Relaxed point defects in CsYGeS4 (P21)

Each is one defect in a periodic cell, named by the atoms that it adds and removes. Nearby atoms may have rearranged, and its site needn't be the most stable one. Unless it was free, the lattice is the bulk crystal's, which may come from another functional.

One S vacancy (Cs8Ge8S31Y8, charge +2), relaxed in r2SCAN:
55
Lattice="-3.688 6.7765 -8.8291 -3.688 -6.7765 -8.8291 -12.9581 0 0.3608" pbc="T T T"
Cs -7.212 -0.075 -13.689
Cs -13.454 -0.119 -13.516
Cs -10.469 -3.495 -12.58
Cs -16.971 -3.411 -12.453
Cs -10.451 3.29 -12.523
Cs -17.099 3.421 -12.354
S -16.453 0.037 -11.418
S -9.98 -0.262 -11.317
S -6.622 -1.698 -10.574
S -6.323 -5.072 -10.459
S -6.548 5.08 -10.545
S -13.01 5.027 -10.394
Ge -5.109 -0.096 -10.287
S -12.759 1.739 -10.268
S -6.407 1.694 -10.335
S -12.781 -5.098 -10.195
S -13.313 -1.68 -9.956
Ge -11.652 -0.156 -9.907
S -9.427 -3.967 -9.272
S -16.028 -4.01 -9.158
Y -14.928 0.497 -9.189
S -9.572 2.766 -9.216
Y -8.336 0.108 -9.062
S -16.068 3.036 -9.122
Y -5.626 -3.223 -8.473
Y -11.8 -3.337 -8.265
S -4.169 -0.626 -8.332
Y -5.607 3.546 -8.34
Y -12.015 3.516 -8.17
S -4.238 6.294 -8.231
S -10.734 6.21 -8.036
S -10.811 -0.643 -7.92
Ge -8.694 -3.551 -7.2
Ge -8.783 3.237 -7.202
Ge -15.458 -3.952 -7.124
S -7.469 -1.705 -7.052
Ge -15.268 3.309 -7.061
S -7.525 5.074 -7.063
S -7.145 -5.118 -6.946
S -7.258 1.652 -6.887
S -13.956 5.1 -6.884
S -13.836 1.607 -6.831
S -13.624 -4.939 -6.683
S -3.943 -3.362 -6.068
S -4.015 3.34 -6.058
S -10.449 -3.575 -5.882
S -10.5 3.276 -5.839
Cs -3.536 0.082 -4.926
Cs -9.759 -0.036 -4.704
S -6.115 -0.122 -2.604
S -12.602 -0.099 -2.463
Ge -1.345 -0.09 -1.432
Ge -7.812 -0.143 -1.231
Y -4.553 0.099 -0.286
Y -11.038 -0.009 -0.215

One S vacancy (Cs8Ge8S31Y8, charge -2), loosely relaxed in r2SCAN:
55
Lattice="-3.688 6.7765 -8.8291 -3.688 -6.7765 -8.8291 -12.9581 0 0.3608" pbc="T T T"
Cs -7.305 -0.068 -13.756
Cs -13.2 -0.067 -13.556
Cs -10.445 -3.385 -12.503
Cs -17.019 3.388 -12.395
Cs -16.758 -3.228 -12.31
Cs -9.818 3.312 -12.047
S -15.74 0.36 -11.439
S -9.81 -0.044 -11.323
Ge -5.018 -0.268 -10.936
S -6.619 5.02 -10.71
S -6.348 -5.133 -10.486
S -6.994 -2.078 -10.459
S -6.526 1.63 -10.514
S -12.961 -1.662 -10.299
S -13.117 5.083 -10.236
S -12.849 -5.044 -10.143
S -12.533 1.834 -9.969
Ge -11.457 -0.095 -9.885
S -9.617 -4.055 -9.101
S -16.061 -4.043 -9.061
Y -8.059 -0.147 -9.098
S -16.075 2.893 -9.066
Y -14.817 0.288 -9.041
S -4.321 -0.665 -8.725
Y -5.617 -3.232 -8.502
Y -5.74 3.37 -8.514
S -4.369 6.143 -8.3
Y -12.024 -3.235 -8.088
S -10.768 6.194 -7.982
S -10.608 -0.637 -7.934
Y -12.139 3.63 -7.905
Ge -9.089 3.195 -7.683
S -7.622 4.954 -7.284
Ge -8.739 -3.574 -7.112
Ge -15.271 -3.473 -7.071
S -7.453 1.658 -7.07
Ge -15.414 3.318 -7.008
S -7.216 -5.184 -6.905
S -7.418 -1.796 -6.884
S -14.024 -1.642 -6.938
S -14.158 5.157 -6.766
S -13.761 -5.071 -6.705
S -13.887 1.756 -6.62
S -4.029 -3.433 -6.081
S -4.237 3.278 -6.103
S -10.466 -3.523 -5.755
S -10.493 3.281 -5.825
Cs -3.554 -0.041 -5.15
Cs -9.696 -0.027 -4.69
S -12.601 -0.079 -2.453
S -6.222 -0.061 -2.545
Ge -1.408 -0.167 -1.507
Ge -7.915 -0.091 -1.136
Y -4.563 0.131 -0.26
Y -11.155 0.15 -0.054

One S vacancy (Cs8Ge8S31Y8, charge +1, atomic moments summing to 0.6 μB), relaxed in r2SCAN:
55
Lattice="-3.688 6.7765 -8.8291 -3.688 -6.7765 -8.8291 -12.9581 0 0.3608" pbc="T T T"
Cs -7.107 0.009 -13.754
Cs -13.498 -0.103 -13.533
Cs -10.435 -3.492 -12.564
Cs -10.379 3.293 -12.539
Cs -16.98 -3.431 -12.42
Cs -17.138 3.392 -12.408
S -16.443 0.025 -11.405
S -9.945 -0.254 -11.328
S -6.599 -1.731 -10.553
S -6.582 5.056 -10.561
S -6.342 -5.094 -10.428
S -13.07 5.058 -10.356
Ge -5.107 -0.12 -10.28
S -12.754 1.726 -10.268
S -6.409 1.673 -10.332
S -12.761 -5.076 -10.248
S -13.277 -1.69 -10.029
Ge -11.628 -0.167 -9.927
S -9.47 -3.997 -9.241
Y -14.908 0.445 -9.171
S -9.59 2.745 -9.211
S -16.058 -4.026 -9.143
Y -8.324 0.075 -9.06
S -16.082 2.973 -9.127
Y -5.537 -3.292 -8.4
Y -5.61 3.543 -8.355
S -4.169 -0.618 -8.318
Y -11.871 -3.378 -8.222
Y -12.042 3.528 -8.181
S -4.288 6.239 -8.234
S -10.746 6.198 -8.042
S -10.812 -0.652 -7.93
Ge -8.699 -3.55 -7.196
Ge -15.206 -3.403 -7.191
Ge -8.798 3.226 -7.202
S -7.456 -1.718 -7.057
Ge -15.281 3.299 -7.074
S -7.54 5.06 -7.064
S -7.173 -5.139 -6.918
S -7.271 1.644 -6.885
S -13.981 5.092 -6.871
S -13.662 -4.998 -6.776
S -13.839 1.602 -6.829
S -3.908 -3.377 -6.092
S -4.027 3.329 -6.066
S -10.437 -3.548 -5.854
S -10.517 3.27 -5.844
Cs -3.544 0.03 -4.93
Cs -9.767 -0.054 -4.693
S -6.132 -0.139 -2.597
S -12.612 -0.104 -2.44
Ge -1.367 -0.12 -1.437
Ge -7.843 -0.144 -1.233
Y -4.567 0.095 -0.28
Y -11.069 0.157 -0.105

One Y vacancy (Cs8Ge8S32Y7, charge -3), loosely relaxed in r2SCAN:
55
Lattice="-3.688 6.7765 -8.8291 -3.688 -6.7765 -8.8291 -12.9581 0 0.3608" pbc="T T T"
Cs -7.273 -0.06 -13.581
Cs -13.524 -0.015 -13.582
Cs -10.597 3.324 -12.561
Cs -10.567 -3.439 -12.54
Cs -16.621 -3.38 -12.297
Cs -16.842 3.314 -12.315
S -10.323 -0.096 -11.939
S -16.198 0 -11.205
S -6.212 -1.904 -10.788
S -6.598 5.038 -10.574
S -6.22 1.737 -10.484
S -6.372 -5.131 -10.387
S -13.187 -1.737 -10.371
Ge -5.065 -0.105 -10.275
S -13.117 5.077 -10.348
S -12.871 -5.063 -10.225
Ge -11.556 -0.153 -10.165
S -12.838 1.709 -10.149
S -9.642 3.061 -9.296
S -9.586 -4.017 -9.242
S -16.04 -4.041 -8.99
S -15.997 2.815 -8.975
Y -14.717 0.125 -8.887
Y -5.591 -3.195 -8.426
Y -5.586 3.419 -8.382
Y -12.039 -3.167 -8.213
S -10.834 -0.671 -8.171
S -4.255 -0.583 -8.244
Y -12.027 3.534 -8.162
S -4.277 6.149 -8.222
S -10.852 6.297 -8.016
Ge -8.736 -3.479 -7.251
Ge -8.741 3.261 -7.309
S -7.436 -1.74 -7.074
S -7.505 5.117 -7.13
S -7.29 -5.154 -6.963
Ge -15.271 -3.544 -6.976
Ge -15.242 3.268 -6.955
S -7.196 1.77 -6.868
S -14.019 -1.721 -6.815
S -13.99 5.099 -6.809
S -13.724 -5.113 -6.692
S -13.717 1.681 -6.633
S -4.054 -3.513 -6.015
S -4.03 3.273 -5.997
S -10.464 -3.445 -5.867
S -10.436 3.314 -5.878
Cs -9.683 -0.032 -4.997
Cs -3.42 -0.06 -4.93
S -6.215 -0.101 -2.614
S -12.621 -0.098 -2.393
Ge -1.396 -0.153 -1.401
Ge -7.915 -0.096 -1.226
Y -4.645 0.095 -0.269
Y -11.085 0.123 -0.033

One Y vacancy (Cs8Ge8S32Y7, charge -2, atomic moments summing to 0.7 μB), loosely relaxed in r2SCAN:
55
Lattice="-3.688 6.7765 -8.8291 -3.688 -6.7765 -8.8291 -12.9581 0 0.3608" pbc="T T T"
Cs -13.536 -0.02 -13.559
Cs -7.252 -0.049 -13.592
Cs -10.584 -3.457 -12.561
Cs -10.606 3.309 -12.556
Cs -16.651 -3.369 -12.308
Cs -16.861 3.331 -12.329
S -10.306 -0.117 -11.935
S -16.226 0.017 -11.192
S -6.253 -1.885 -10.756
S -6.588 5.045 -10.562
S -6.37 -5.124 -10.38
S -13.19 -1.731 -10.357
S -6.24 1.729 -10.436
S -13.105 5.068 -10.336
S -12.863 -5.076 -10.234
Ge -11.533 -0.173 -10.164
Ge -5.068 -0.112 -10.242
S -12.81 1.688 -10.124
S -9.592 -4.02 -9.268
S -9.636 3.103 -9.322
S -16.022 -4.022 -9.005
S -15.984 2.819 -8.988
Y -14.719 0.128 -8.876
Y -5.553 -3.202 -8.445
Y -5.54 3.47 -8.405
Y -12.066 -3.196 -8.222
S -10.77 -0.713 -8.179
S -4.261 -0.588 -8.22
Y -12.037 3.536 -8.155
S -4.276 6.165 -8.219
S -10.837 6.303 -8.008
Ge -8.785 -3.495 -7.278
Ge -8.765 3.278 -7.34
S -7.461 -1.747 -7.08
S -7.476 5.097 -7.079
Ge -15.272 -3.537 -6.978
S -7.201 1.751 -6.957
Ge -15.243 3.268 -6.957
S -7.288 -5.127 -6.948
S -14.012 -1.717 -6.817
S -13.992 5.099 -6.813
S -13.732 -5.112 -6.695
S -13.722 1.679 -6.631
S -4.062 -3.507 -6.023
S -4.036 3.288 -6.004
S -10.483 -3.453 -5.88
S -10.425 3.289 -5.885
Cs -9.752 -0.045 -4.935
Cs -3.388 -0.045 -4.917
S -6.2 -0.112 -2.612
S -12.617 -0.088 -2.397
Ge -1.385 -0.139 -1.403
Ge -7.901 -0.106 -1.224
Y -4.644 0.09 -0.283
Y -11.079 0.126 -0.04

One Ge vacancy (Cs8Ge7S32Y8, charge -4), loosely relaxed in r2SCAN:
55
Lattice="-3.688 6.7765 -8.8291 -3.688 -6.7765 -8.8291 -12.9581 0 0.3608" pbc="T T T"
Cs -14.045 0.091 -13.756
Cs -6.972 0.136 -13.837
Cs -17.432 3.367 -12.738
Cs -10.625 3.354 -12.589
Cs -10.49 -3.414 -12.535
Cs -16.98 -3.481 -12.191
S -9.818 -0.071 -11.515
S -16.262 -0.111 -11.187
S -6.581 -1.654 -10.675
S -6.633 5.088 -10.515
S -12.804 -5.118 -10.361
S -13.014 -1.737 -10.433
S -6.268 1.727 -10.383
S -13.069 5.023 -10.438
S -6.316 -5.039 -10.268
Ge -5.044 -0.142 -10.234
S -12.832 1.63 -10.16
Ge -11.501 -0.153 -10.096
S -9.571 2.782 -9.281
S -9.678 -4.05 -9.209
Y -8.217 0.102 -9.191
S -16.053 2.791 -9.055
S -15.921 -3.987 -9.037
Y -14.741 -6.303 -8.752
Y -14.673 -0.049 -8.763
Y -5.533 3.544 -8.381
S -4.285 -0.571 -8.193
Y -12.09 3.524 -8.237
S -10.703 6.051 -8.197
S -4.277 6.168 -8.232
Y -12.319 -3.311 -8.06
S -10.598 -0.576 -8.141
Y -5.098 -3.35 -7.986
Ge -8.772 -3.501 -7.275
Ge -8.782 3.249 -7.276
S -7.429 -1.74 -7.211
Ge -15.264 3.304 -7.053
S -7.53 5.069 -7.073
S -7.264 1.664 -6.937
S -14.008 5.114 -6.903
S -13.318 -5.341 -6.751
S -7.373 -5.173 -6.84
S -13.767 -1.533 -6.842
S -13.759 1.722 -6.687
S -4.028 3.315 -6.025
S -10.503 3.296 -5.907
S -10.428 -3.334 -5.839
S -4.162 -3.432 -5.653
Cs -3.262 -0.156 -4.963
Cs -10.142 -0.053 -4.792
S -6.122 -0.076 -2.681
S -12.719 -0.154 -2.48
Ge -1.391 -0.095 -1.404
Ge -7.869 -0.162 -1.339
Y -4.595 0.178 -0.275

One Ge vacancy (Cs8Ge7S32Y8, charge -3, atomic moments summing to 0.6 μB), relaxed in r2SCAN:
55
Lattice="-3.688 6.7765 -8.8291 -3.688 -6.7765 -8.8291 -12.9581 0 0.3608" pbc="T T T"
Cs -7.031 0.155 -13.85
Cs -13.673 0.022 -13.611
Cs -17.431 3.395 -12.75
Cs -10.461 -3.425 -12.553
Cs -10.596 3.376 -12.565
Cs -16.852 -3.479 -12.103
S -9.82 -0.051 -11.53
S -16.258 -0.088 -11.224
S -6.565 -1.682 -10.637
S -13.028 -1.706 -10.473
S -6.645 5.091 -10.534
S -12.841 -5.126 -10.394
S -6.272 1.719 -10.404
S -13.035 5.022 -10.426
Ge -5.036 -0.14 -10.258
S -6.252 -5.035 -10.213
S -12.809 1.666 -10.159
Ge -11.499 -0.13 -10.113
S -9.565 2.81 -9.263
S -9.66 -4.033 -9.248
Y -8.213 0.093 -9.192
S -16.021 2.797 -9.053
S -15.844 -4.156 -8.805
Y -14.677 0.031 -8.782
Y -5.532 3.516 -8.391
Y -12.338 -3.252 -8.164
S -10.61 -0.592 -8.167
S -4.275 -0.582 -8.22
Y -12.055 3.533 -8.198
S -4.263 6.081 -8.237
S -10.768 6.172 -8.119
Y -5.182 -3.313 -7.929
Ge -8.834 -3.52 -7.271
Ge -8.768 3.254 -7.257
S -7.522 -1.734 -7.145
S -7.512 5.074 -7.083
S -13.794 -5.139 -6.953
Ge -15.25 3.311 -7.041
S -13.765 -1.499 -6.904
S -7.252 1.658 -6.95
S -13.972 5.12 -6.894
S -7.381 -5.147 -6.831
S -13.737 1.746 -6.667
S -4.015 3.319 -6.032
S -10.565 -3.468 -5.904
S -10.477 3.294 -5.874
S -4.19 -3.362 -5.643
Cs -3.248 -0.115 -4.974
Cs -10.12 -0.127 -4.839
S -6.105 -0.087 -2.642
S -12.709 -0.167 -2.467
Ge -1.395 -0.13 -1.381
Ge -7.858 -0.125 -1.319
Y -4.603 0.188 -0.267
Y -11.067 0.166 -0.102

One interstitial S atom (Cs8Ge8S33Y8, charge -2), loosely relaxed in r2SCAN:
57
Lattice="-3.688 6.7765 -8.8291 -3.688 -6.7765 -8.8291 -12.9581 0 0.3608" pbc="T T T"
Cs -7.097 -0.113 -13.776
Cs -13.741 -0.033 -13.761
Cs -10.647 -3.392 -12.635
Cs -16.848 -3.52 -12.391
Cs -17.024 3.312 -12.388
Cs -10.454 3.472 -12.449
S -9.912 -0.024 -11.536
S -16.299 -0.1 -11.311
S -6.517 -1.799 -10.608
S -13.125 -4.895 -10.474
S -6.623 4.963 -10.534
S -6.396 -5.18 -10.352
S -13.08 -1.593 -10.444
S -6.376 1.582 -10.446
S -12.935 1.817 -10.356
Ge -5.054 -0.171 -10.302
Ge -11.601 0.045 -10.149
S -12.846 5.264 -10.129
S -9.427 -2.794 -9.334
S -9.429 2.519 -9.321
S -16.155 -4.01 -9.059
Y -8.36 -0.027 -9.09
S -16.059 2.774 -9.061
Y -14.766 0.151 -8.956
Y -5.63 -3.289 -8.385
Y -5.606 3.36 -8.35
Y -12.037 -3.117 -8.304
S -4.251 -0.62 -8.288
S -10.823 -5.559 -8.176
S -4.237 6.124 -8.249
Y -11.92 3.205 -8.109
S -11.049 -0.167 -8.011
S -10.237 5.202 -7.942
Ge -8.815 -3.225 -7.251
Ge -8.855 3.392 -7.294
Ge -15.33 -3.551 -7.062
S -7.474 -4.992 -7
S -7.294 1.658 -6.988
Ge -15.259 3.241 -7.039
S -7.245 5.014 -6.973
S -14.065 -1.733 -6.942
S -7.34 -1.602 -6.907
S -13.93 4.998 -6.906
S -13.812 -5.116 -6.753
S -13.825 1.579 -6.701
S -4.081 -3.514 -6.037
S -4.003 3.253 -6.023
S -10.528 -3.223 -5.881
S -10.395 2.94 -5.711
Cs -3.481 -0.06 -4.919
Cs -9.608 -0.101 -4.646
S -6.156 0.108 -2.553
S -12.678 -0.163 -2.432
Ge -1.422 -0.209 -1.398
Ge -7.893 0.325 -1.215
Y -4.668 -0.004 -0.125
Y -11.073 0.131 -0.114

One interstitial S atom (Cs8Ge8S33Y8, charge -1, atomic moments summing to 0.7 μB), loosely relaxed in r2SCAN:
57
Lattice="-3.688 6.7765 -8.8291 -3.688 -6.7765 -8.8291 -12.9581 0 0.3608" pbc="T T T"
Cs -7.054 -0.087 -13.755
Cs -13.713 -0.112 -13.744
Cs -10.547 -3.336 -12.584
Cs -10.464 3.486 -12.455
Cs -16.916 -3.498 -12.374
Cs -17.023 3.301 -12.385
S -9.883 0.028 -11.451
S -16.332 -0.112 -11.291
S -6.563 -1.791 -10.57
S -13.077 -4.872 -10.482
S -6.591 4.965 -10.549
S -6.369 -5.161 -10.389
S -13.061 -1.588 -10.416
S -6.401 1.584 -10.379
Ge -5.078 -0.176 -10.266
S -12.942 1.821 -10.342
S -12.912 5.271 -10.225
Ge -11.605 0.057 -10.103
S -9.486 -2.893 -9.315
S -9.431 2.666 -9.227
S -16.14 -3.995 -9.066
Y -8.375 -0.061 -9.057
S -16.064 2.774 -9.063
Y -14.784 0.145 -8.955
Y -5.619 -3.286 -8.375
Y -5.578 3.389 -8.353
Y -12.07 -3.162 -8.267
S -4.265 -0.618 -8.258
S -10.827 -5.751 -8.173
S -4.256 6.135 -8.25
Y -11.976 3.25 -8.142
S -10.306 5.317 -8.138
S -11.008 -0.144 -7.978
Ge -8.824 -3.278 -7.235
Ge -8.723 3.215 -7.179
Ge -15.325 -3.532 -7.064
Ge -15.258 3.256 -7.05
S -7.459 -5.032 -7.038
S -7.33 4.981 -6.97
S -14.054 -1.717 -6.934
S -7.375 -1.642 -6.881
S -7.209 1.58 -6.908
S -13.915 5.017 -6.945
S -13.796 -5.104 -6.781
S -13.813 1.605 -6.709
S -4.067 -3.523 -6.035
S -3.994 3.289 -6.026
S -10.546 -3.309 -5.886
S -10.399 3.089 -5.746
Cs -3.448 -0.054 -4.929
Cs -9.751 -0.101 -4.696
S -6.141 0.165 -2.621
S -12.662 -0.157 -2.449
Ge -1.402 -0.196 -1.417
Ge -7.9 0.285 -1.315
Y -4.603 -0.002 -0.218
Y -11.082 0.153 -0.135

One interstitial S atom (Cs8Ge8S33Y8, charge -3, atomic moments summing to 0.6 μB), loosely relaxed in r2SCAN:
57
Lattice="-3.688 6.7765 -8.8291 -3.688 -6.7765 -8.8291 -12.9581 0 0.3608" pbc="T T T"
Cs -13.708 -0.058 -13.755
Cs -7.19 -0.117 -13.8
Cs -10.672 -3.39 -12.682
Cs -16.885 -3.514 -12.39
Cs -17.026 3.322 -12.382
Cs -10.446 3.457 -12.423
S -9.932 -0.063 -11.55
S -16.308 -0.08 -11.325
S -6.523 -1.796 -10.623
S -13.083 -4.887 -10.477
S -13.108 -1.607 -10.452
S -6.388 1.592 -10.461
S -6.591 4.97 -10.55
S -6.382 -5.181 -10.352
S -12.95 1.811 -10.362
Ge -5.067 -0.16 -10.316
Ge -11.616 0.031 -10.159
S -12.822 5.262 -10.129
S -9.433 -2.79 -9.334
S -9.487 2.468 -9.295
S -16.149 -4 -9.062
Y -8.362 -0.006 -9.067
S -16.091 2.773 -9.053
Y -14.766 0.154 -8.961
Y -5.64 -3.282 -8.397
Y -12.026 -3.112 -8.309
S -4.241 -0.636 -8.317
Y -5.648 3.389 -8.318
S -4.155 6.138 -8.289
S -10.812 -5.563 -8.156
Y -11.925 3.187 -8.094
S -11.086 -0.2 -8.019
S -10.219 5.181 -7.917
Ge -8.813 -3.225 -7.245
Ge -8.86 3.386 -7.234
Ge -15.329 -3.545 -7.065
S -7.453 -4.989 -6.994
S -7.2 1.591 -6.989
Ge -15.272 3.251 -7.044
S -7.127 5.166 -6.964
S -14.066 -1.731 -6.936
S -7.341 -1.586 -6.913
S -13.935 5.002 -6.907
S -13.82 -5.116 -6.744
S -13.871 1.568 -6.695
S -4.085 -3.505 -6.044
S -4.001 3.28 -6.01
S -10.542 -3.216 -5.874
S -10.535 2.871 -5.698
Cs -3.557 -0.042 -4.95
Cs -9.562 -0.094 -4.648
S -12.655 -0.144 -2.462
S -6.128 0.089 -2.54
Ge -1.392 -0.201 -1.411
Ge -7.857 0.321 -1.2
Y -4.622 -0.037 -0.065
Y -11.034 0.144 -0.132

One interstitial Cs atom (Cs9Ge8S32Y8, charge +1), loosely relaxed in r2SCAN:
57
Lattice="-3.688 6.7765 -8.8291 -3.688 -6.7765 -8.8291 -12.9581 0 0.3608" pbc="T T T"
Cs -6.952 -0.059 -13.83
Cs -13.63 -0.027 -13.665
Cs -11.702 -3.467 -12.778
Cs -10.41 3.302 -12.628
Cs -16.8 -3.49 -12.434
Cs -16.94 3.296 -12.436
Cs -8.424 -3.623 -12.125
S -9.815 -0.365 -11.527
S -16.26 -0.142 -11.32
S -6.558 4.992 -10.638
S -6.429 -1.757 -10.537
S -6.309 1.626 -10.49
S -13.022 4.989 -10.516
S -12.749 1.57 -10.378
S -6.233 -5.172 -10.323
S -13.123 -1.807 -10.331
Ge -4.962 -0.115 -10.269
S -12.8 -5.186 -10.155
Ge -11.52 -0.263 -10.147
S -9.52 2.67 -9.416
S -9.606 -4.154 -9.154
Y -8.243 0.029 -9.184
S -15.96 2.735 -9.239
S -15.997 -4.056 -9.068
Y -14.708 0.077 -8.981
Y -5.514 3.423 -8.492
Y -12.014 3.41 -8.387
Y -5.481 -3.316 -8.333
S -4.206 -0.595 -8.251
S -4.229 6.054 -8.273
Y -12.029 -3.337 -8.152
S -10.716 -0.68 -8.133
S -10.703 6.022 -8.147
Ge -8.755 3.145 -7.412
Ge -8.734 -3.606 -7.2
Ge -15.145 3.185 -7.243
S -7.486 4.956 -7.171
Ge -15.199 -3.584 -7.062
S -7.483 -1.774 -7.125
S -7.227 1.579 -7.02
S -13.889 4.993 -7.009
S -7.213 -5.199 -6.909
S -13.946 -1.757 -6.9
S -13.644 1.594 -6.866
S -13.707 -5.199 -6.738
S -3.911 3.169 -6.284
S -10.524 3.147 -6.088
S -3.943 -3.529 -6.036
S -10.448 -3.526 -5.831
Cs -3.21 -0.168 -5
Cs -9.917 -0.201 -4.838
S -6.102 -0.08 -2.677
S -12.591 -0.15 -2.476
Ge -1.317 -0.244 -1.447
Ge -7.811 -0.214 -1.305
Y -4.552 0.021 -0.29
Y -11.039 0.025 -0.136

One interstitial Y atom (Cs8Ge8S32Y9, charge +3), loosely relaxed in r2SCAN:
57
Lattice="-3.688 6.7765 -8.8291 -3.688 -6.7765 -8.8291 -12.9581 0 0.3608" pbc="T T T"
Y -15.895 0.585 -15.401
S -18.267 1.472 -15.07
Cs -7.685 -0.059 -13.806
Cs -12.8 -0.195 -13.504
Cs -10.207 -3.438 -12.663
Cs -10.348 3.464 -12.554
Cs -16.964 -3.419 -12.42
Cs -17.094 3.464 -12.378
S -16.26 -0.032 -11.46
S -9.869 -0.072 -11.41
S -6.616 -1.679 -10.699
S -6.653 5.048 -10.711
S -6.356 1.714 -10.558
S -6.375 -5.06 -10.531
Ge -5.065 -0.084 -10.489
S -13.026 -1.684 -10.437
S -13.085 5.102 -10.368
S -12.873 1.755 -10.328
Ge -11.574 0.003 -10.079
S -9.546 -3.93 -9.337
S -9.499 2.787 -9.291
Y -8.219 0.148 -9.16
S -15.954 2.918 -9.163
S -12.761 -5.249 -9.111
S -16.094 -4.041 -9.078
Y -14.815 0.155 -9.049
Y -5.642 -3.165 -8.511
Y -5.556 3.455 -8.5
S -4.322 -0.531 -8.44
Y -11.841 -2.753 -8.306
S -4.486 6.155 -8.315
Y -11.971 3.332 -8.209
S -10.782 -0.303 -8.014
S -10.504 5.912 -8.044
Ge -8.79 -3.666 -7.299
Ge -8.712 3.185 -7.253
S -7.416 4.991 -7.17
Ge -15.466 -3.431 -7.053
Ge -15.221 3.234 -7.117
S -7.219 -5.17 -7.02
S -14.001 -1.766 -6.956
S -7.703 -1.767 -7.042
S -7.175 1.596 -6.978
S -13.811 5.09 -6.95
S -13.741 1.632 -6.795
S -4.256 -3.141 -6.152
S -3.958 3.353 -6.15
S -10.68 -3.933 -5.994
S -10.417 3.243 -5.868
Cs -3.375 0.052 -5.03
Cs -9.79 -0.028 -4.711
S -6.286 0.064 -2.571
S -12.652 -0.079 -2.496
Ge -1.462 -0.126 -1.561
Ge -7.851 -0.201 -1.11
Y -4.471 0.102 -0.389
Y -11.375 0.012 -0.111

One interstitial Y atom (Cs8Ge8S32Y9, charge +2, atomic moments summing to 0.7 μB), loosely relaxed in r2SCAN:
57
Lattice="-3.688 6.7765 -8.8291 -3.688 -6.7765 -8.8291 -12.9581 0 0.3608" pbc="T T T"
Y -15.982 0.559 -15.387
S -18.406 1.367 -15.193
Cs -7.814 -0.051 -13.878
Cs -12.815 -0.11 -13.472
Cs -10.156 -3.414 -12.57
Cs -10.279 3.49 -12.544
Cs -17.007 -3.421 -12.449
Cs -17.261 3.437 -12.418
S -16.242 -0.036 -11.499
S -9.842 -0.066 -11.376
S -6.592 -1.666 -10.754
S -6.726 5.059 -10.688
S -6.385 -5.064 -10.572
S -6.341 1.715 -10.552
Ge -5.038 -0.084 -10.516
S -12.961 -1.73 -10.39
S -13.071 5.098 -10.388
S -12.833 1.726 -10.299
Ge -11.541 -0.038 -10.036
S -9.481 2.802 -9.267
S -9.468 -3.93 -9.205
S -15.982 2.886 -9.197
S -12.771 -5.238 -9.146
S -16.105 -4.024 -9.147
Y -14.788 0.115 -9.073
Y -8.171 0.155 -9.14
Y -5.653 -3.168 -8.54
S -4.281 -0.527 -8.477
Y -5.572 3.481 -8.511
S -4.486 6.14 -8.368
Y -11.75 -2.819 -8.189
Y -11.963 3.333 -8.207
S -10.727 -0.323 -7.977
S -10.526 5.912 -8.026
Ge -15.239 3.207 -7.16
Ge -8.709 3.229 -7.227
Ge -15.473 -3.455 -7.108
Ge -8.7 -3.535 -7.113
S -7.454 -1.629 -7.127
S -7.419 5.037 -7.126
S -7.099 -5.126 -7.002
S -14.009 -1.796 -6.981
S -7.161 1.658 -6.958
S -13.857 5.045 -6.999
S -13.752 1.609 -6.82
S -4.233 -3.126 -6.177
S -3.967 3.34 -6.173
S -11.045 -4.081 -5.866
S -10.428 3.242 -5.856
Cs -3.397 0.042 -5.052
Cs -9.709 -0.061 -4.728
S -12.692 -0.114 -2.553
S -6.269 0.09 -2.534
Ge -1.494 -0.145 -1.602
Ge -7.85 -0.193 -1.093
Y -4.475 0.197 -0.301
Y -11.381 0.018 -0.166

One interstitial Ge atom (Cs8Ge9S32Y8, charge +4), loosely relaxed in r2SCAN:
57
Lattice="-3.688 6.7765 -8.8291 -3.688 -6.7765 -8.8291 -12.9581 0 0.3608" pbc="T T T"
S -7.802 0.012 -16.913
Cs -13.606 -0.087 -13.612
Cs -7.046 -0.233 -13.538
Cs -10.541 -3.482 -12.574
Cs -16.739 -3.394 -12.517
Cs -10.368 3.28 -12.535
Cs -17.023 3.346 -12.392
S -9.808 -0.166 -11.439
S -16.325 -0.146 -11.125
S -6.457 -5.125 -10.477
S -13.181 -1.672 -10.467
S -12.806 4.894 -10.534
S -6.651 -1.676 -10.438
S -6.372 1.675 -10.362
S -12.805 -5.22 -10.307
S -12.664 1.76 -10.332
S -6.305 5.057 -10.342
Ge -11.561 -0.175 -10.156
Ge -5.118 -0.106 -10.228
S -9.535 -3.973 -9.269
S -9.438 2.793 -9.232
S -16.47 -3.413 -9.139
Y -14.589 0.497 -9.057
S -15.969 3.16 -9.079
Y -8.417 0.1 -9.045
Y -6.217 -3.406 -8.418
Y -12.14 -3.248 -8.397
Y -5.58 3.303 -8.245
Y -11.885 3.478 -8.176
S -10.918 -0.622 -8.084
S -10.767 6.172 -8.083
S -4.291 -0.111 -8.033
Ge -16.032 -4.82 -7.424
Ge -16.088 -1.978 -7.432
Ge -8.688 3.205 -7.188
Ge -9.056 -3.593 -7.146
S -13.956 -5.144 -7.024
S -14.06 -1.503 -7.001
Ge -15.171 3.357 -7.011
S -7.384 5.003 -7.038
S -7.757 -1.77 -6.945
S -7.235 1.533 -6.873
S -7.513 -5.204 -6.817
S -13.688 1.73 -6.774
S -13.821 5.096 -6.817
S -4.147 -3.421 -6.315
S -10.867 -3.583 -5.955
S -3.948 3.366 -6.042
S -10.399 3.265 -5.848
Cs -9.951 -0.095 -4.776
Cs -3.226 0.201 -4.717
S -5.972 -0.14 -2.631
S -12.529 0.057 -2.328
Ge -1.315 0.023 -1.416
Ge -7.71 -0.176 -1.337
Y -10.744 -0.347 -0.274
Y -4.602 -0.013 -0.232
